Relaxed crystal structures

Ti2MoN4 (P63/mmc), relaxed in r2SCAN:
{"group": "P6_3/mmc", "cell": {"a": 2.98, "c": 20.701}, "sites": [["Ti", "4e", 0, 0, 0.1109], ["Mo", "2b", 0, 0, 0.25], ["N", "4f", "1/3", "2/3", 0.0752], ["N", "4f", "1/3", "2/3", 0.6883]]}

Ti2MoN4 (Pmma), relaxed in r2SCAN:
{"group": "Pmma", "cell": {"a": 19.816, "b": 2.949, "c": 4.986}, "sites": [["Ti", "2a", 0, 0, 0], ["Ti", "2d", 0, 0.5, 0.5], ["Ti", "4i", 0.1218, 0, 0.3544], ["Mo", "2e", 0.25, 0, 0.6973], ["Mo", "2f", 0.25, 0.5, 0.1856], ["N", "4i", 0.0564, 0, 0.6586], ["N", "4j", 0.0611, 0.5, 0.1781], ["N", "4i", 0.1879, 0, 0.0297], ["N", "4j", 0.1854, 0.5, 0.5178]]}

Ti2MoN4 (Cmcm), relaxed in r2SCAN:
{"group": "Cmcm", "cell": {"a": 2.847, "b": 9.772, "c": 9.955}, "sites": [["Mo", "4c", 0, 0.3611, 0.25], ["Ti", "8f", 0, 0.1236, 0.0792], ["N", "4c", 0, 0.0165, 0.25], ["N", "8f", 0, 0.2288, 0.6216], ["N", "4b", 0, 0.5, 0]]}

Ti2MoN4 (P2/m), relaxed in r2SCAN:
{"group": "P2/m", "cell": {"a": 5.082, "b": 2.946, "c": 18.728, "beta": 94.1}, "sites": [["Ti", "1a", 0, 0, 0], ["Ti", "1e", 0.5, 0.5, 0], ["Ti", "2m", 0.3648, 0, 0.139], ["Ti", "2n", 0.877, 0.5, 0.1309], ["Ti", "2m", 0.7465, 0, 0.2627], ["Mo", "2m", 0.1411, 0, 0.3946], ["Mo", "2n", 0.6385, 0.5, 0.3981], ["N", "2m", 0.6794, 0, 0.0656], ["N", "2n", 0.1878, 0.5, 0.0664], ["N", "2m", 0.0376, 0, 0.1884], ["N", "2n", 0.5698, 0.5, 0.1977], ["N", "2m", 0.4632, 0, 0.3323], ["N", "2n", 0.9432, 0.5, 0.328], ["N", "2m", 0.4898, 0, 0.4633], ["N", "2n", 0.9906, 0.5, 0.463]]}

Ti2MoN4 (C2/m), relaxed in r2SCAN:
{"group": "C2/m", "cell": {"a": 5.075, "b": 8.786, "c": 18.781, "beta": 95.09}, "sites": [["Ti", "4g", 0, 0.3332, 0], ["Ti", "4i", 0.3758, 0, 0.1291], ["Ti", "8j", 0.3775, 0.3406, 0.1291], ["Ti", "8j", 0.7527, 0.3333, 0.2563], ["Mo", "4i", 0.1295, 0, 0.3967], ["Mo", "8j", 0.1344, 0.335, 0.3965], ["N", "4i", 0.6792, 0, 0.066], ["N", "8j", 0.6954, 0.3283, 0.067], ["N", "4i", 0.0761, 0, 0.1957], ["N", "8j", 0.0587, 0.3277, 0.1948], ["N", "4i", 0.434, 0, 0.3297], ["N", "8j", 0.4489, 0.3285, 0.3295], ["N", "4i", 0.4866, 0, 0.4632], ["N", "8j", 0.4886, 0.3321, 0.4632]]}

Ti2MoN4 (Cmcm), relaxed in r2SCAN:
{"group": "Cmcm", "cell": {"a": 8.917, "b": 4.98, "c": 19.876}, "sites": [["Ti", "8e", 0.3437, 0, 0], ["Ti", "16h", 0.3401, 0.3579, 0.1163], ["Mo", "4c", 0, 0.6841, 0.25], ["Mo", "8g", 0.3356, 0.6946, 0.25], ["N", "8f", 0, 0.6884, 0.06], ["N", "16h", 0.3066, 0.6772, 0.0618], ["N", "8f", 0, 0.0157, 0.1857], ["N", "16h", 0.3266, 0.0302, 0.1865]]}

Ti2MoN4 (P63/m), relaxed in r2SCAN:
{"group": "P6_3/m", "cell": {"a": 5.052, "c": 19.745}, "sites": [["Ti", "4f", "1/3", "2/3", 0.0203], ["Ti", "4e", 0, 0, 0.1045], ["Ti", "4f", "2/3", "1/3", 0.1229], ["Mo", "6h", 0.3318, -0.0066, 0.25], ["N", "12i", 0.3513, 0.0239, 0.0607], ["N", "12i", 0.33, 0.319, 0.1857]]}

Ti2MoN4 (Cm), relaxed in r2SCAN:
{"group": "Cm", "cell": {"a": 5.072, "b": 8.778, "c": 28.555, "beta": 89.92}, "sites": [["N", "2a", 0.6667, 0, 0], ["N", "4b", 0.6527, 0.3287, 0.0001], ["Ti", "4b", 0.324, 0.3333, 0.0465], ["N", "2a", -0.0205, 0, 0.087], ["N", "4b", -0.0018, 0.3272, 0.0877], ["Ti", "2a", 0.6591, 0, 0.1307], ["Ti", "4b", 0.6572, 0.3405, 0.1306], ["N", "2a", 0.3337, 0, 0.1719], ["N", "4b", 0.3191, 0.3287, 0.1713], ["Ti", "4b", -0.0088, 0.333, 0.2147], ["N", "2a", 0.648, 0, 0.2587], ["N", "4b", 0.6653, 0.3276, 0.2591], ["Ti", "2a", 0.3254, 0, 0.3002], ["Ti", "4b", 0.3253, 0.3393, 0.3002], ["N", "2a", 0.0026, 0, 0.3417], ["N", "4b", -0.0142, 0.3279, 0.3413], ["Ti", "4b", 0.6594, 0.3328, 0.3854], ["N", "2a", 0.317, 0, 0.4287], ["N", "4b", 0.3317, 0.3286, 0.4292], ["Ti", "2a", -0.0084, 0, 0.4697], ["Ti", "4b", -0.0069, 0.3397, 0.4698], ["N", "2a", 0.6732, 0, 0.5129], ["N", "4b", 0.652, 0.3263, 0.5122], ["Ti", "4b", 0.3274, 0.333, 0.5552], ["N", "2a", -0.0144, 0, 0.5991], ["N", "4b", -0.0028, 0.3295, 0.5991], ["Mo", "2a", 0.6582, 0, 0.6443], ["Mo", "4b", 0.6604, 0.3341, 0.6443], ["N", "2a", 0.0051, 0, 0.6872], ["N", "4b", -0.0134, 0.3394, 0.6871], ["Ti", "2a", 0.3258, 0, 0.7329], ["N", "2a", 0.6461, 0, 0.7779], ["N", "4b", 0.6653, 0.3397, 0.7779], ["Mo", "2a", -0.0128, 0, 0.8195], ["Mo", "4b", -0.0055, 0.3309, 0.8195], ["N", "2a", 0.6562, 0, 0.8637], ["N", "4b", 0.6595, 0.3344, 0.8637], ["N", "2a", 0.6593, 0, 0.9121], ["N", "4b", 0.6574, 0.3327, 0.9121], ["Mo", "2a", -0.0054, 0, 0.9561], ["Mo", "4b", -0.0108, 0.3352, 0.9561]]}

Ti2MoN4 (Amm2), relaxed in r2SCAN:
{"group": "Amm2", "cell": {"a": 28.697, "b": 8.815, "c": 5.039}, "sites": [["N", "4c", 0.0242, 0, 0.6667], ["N", "8f", 0.0242, 0.3322, 0.6632], ["Mo", "4c", 0.0678, 0, 0.0011], ["Mo", "8f", 0.0678, 0.335, -0.0037], ["N", "4c", 0.1115, 0, 0.6735], ["N", "8f", 0.1115, 0.3284, 0.6599], ["Ti", "8f", 0.1592, 0.334, 0.3314], ["N", "4c", 0.1988, 0, -0.0122], ["N", "8f", 0.1994, 0.3276, 0.005], ["Ti", "4c", 0.2421, 0, 0.6661], ["Ti", "8f", 0.2424, 0.3397, 0.6634], ["N", "4c", 0.284, 0, 0.3418], ["N", "8f", 0.2825, 0.3274, 0.3266], ["Ti", "8f", 0.3274, 0.3386, 0.0025], ["N", "4c", 0.3694, 0, 0.6842], ["N", "8f", 0.3693, 0.3113, 0.6791], ["Ti", "8f", 0.4074, 0.3401, 0.3552], ["N", "4c", 0.4556, 0, 0.0157], ["N", "8f", 0.456, 0.3266, 0.0308], ["Mo", "2b", 0.5, 0, 0.6849], ["Mo", "4e", 0.5, 0.3358, 0.6953]]}

Ti2MoN4 (Pnma), relaxed in r2SCAN:
{"group": "Pnma", "cell": {"a": 5.059, "b": 19.867, "c": 5.837}, "sites": [["Ti", "8d", 0.2401, -0.0048, 0.8695], ["Ti", "8d", 0.0663, 0.1224, 0.5982], ["Mo", "4c", 0.4091, 0.25, 0.6227], ["Mo", "4c", 0.3969, 0.25, 0.128], ["N", "8d", 0.3989, 0.0588, 0.6372], ["N", "8d", 0.4293, 0.0568, 0.1145], ["N", "8d", 0.2448, 0.1852, 0.8679], ["N", "8d", 0.2293, 0.1879, 0.381]]}

TiMoN3 (C2/m), relaxed in r2SCAN:
{"group": "C2/m", "cell": {"a": 5, "b": 8.864, "c": 13.789, "beta": 88.96}, "sites": [["Ti", "4g", 0, 0.3433, 0], ["N", "4i", 0.6837, 0, 0.0865], ["N", "8j", 0.6723, 0.3074, 0.0891], ["Ti", "8j", 0.3491, 0.3396, 0.1677], ["N", "4i", 0.0038, 0, 0.2674], ["N", "8j", 0.0155, 0.3279, 0.269], ["Mo", "4i", 0.6693, 0, 0.3596], ["Mo", "8j", 0.6745, 0.3348, 0.3595], ["N", "4i", 0.001, 0, 0.45], ["N", "8j", 0.0031, 0.3323, 0.4501]]}

Ti2MoN4 (Pnma), relaxed in r2SCAN:
{"group": "Pnma", "cell": {"a": 19.754, "b": 2.931, "c": 5.088}, "sites": [["Ti", "4c", 0.0089, 0.25, 0.2375], ["Ti", "4c", 0.1221, 0.25, 0.6106], ["Mo", "4c", 0.2451, 0.25, 0.9681], ["N", "4c", 0.0503, 0.25, 0.8946], ["N", "4c", 0.1909, 0.25, 0.3135], ["N", "4c", 0.3172, 0.25, 0.2859], ["N", "4c", 0.4361, 0.25, 0.942]]}
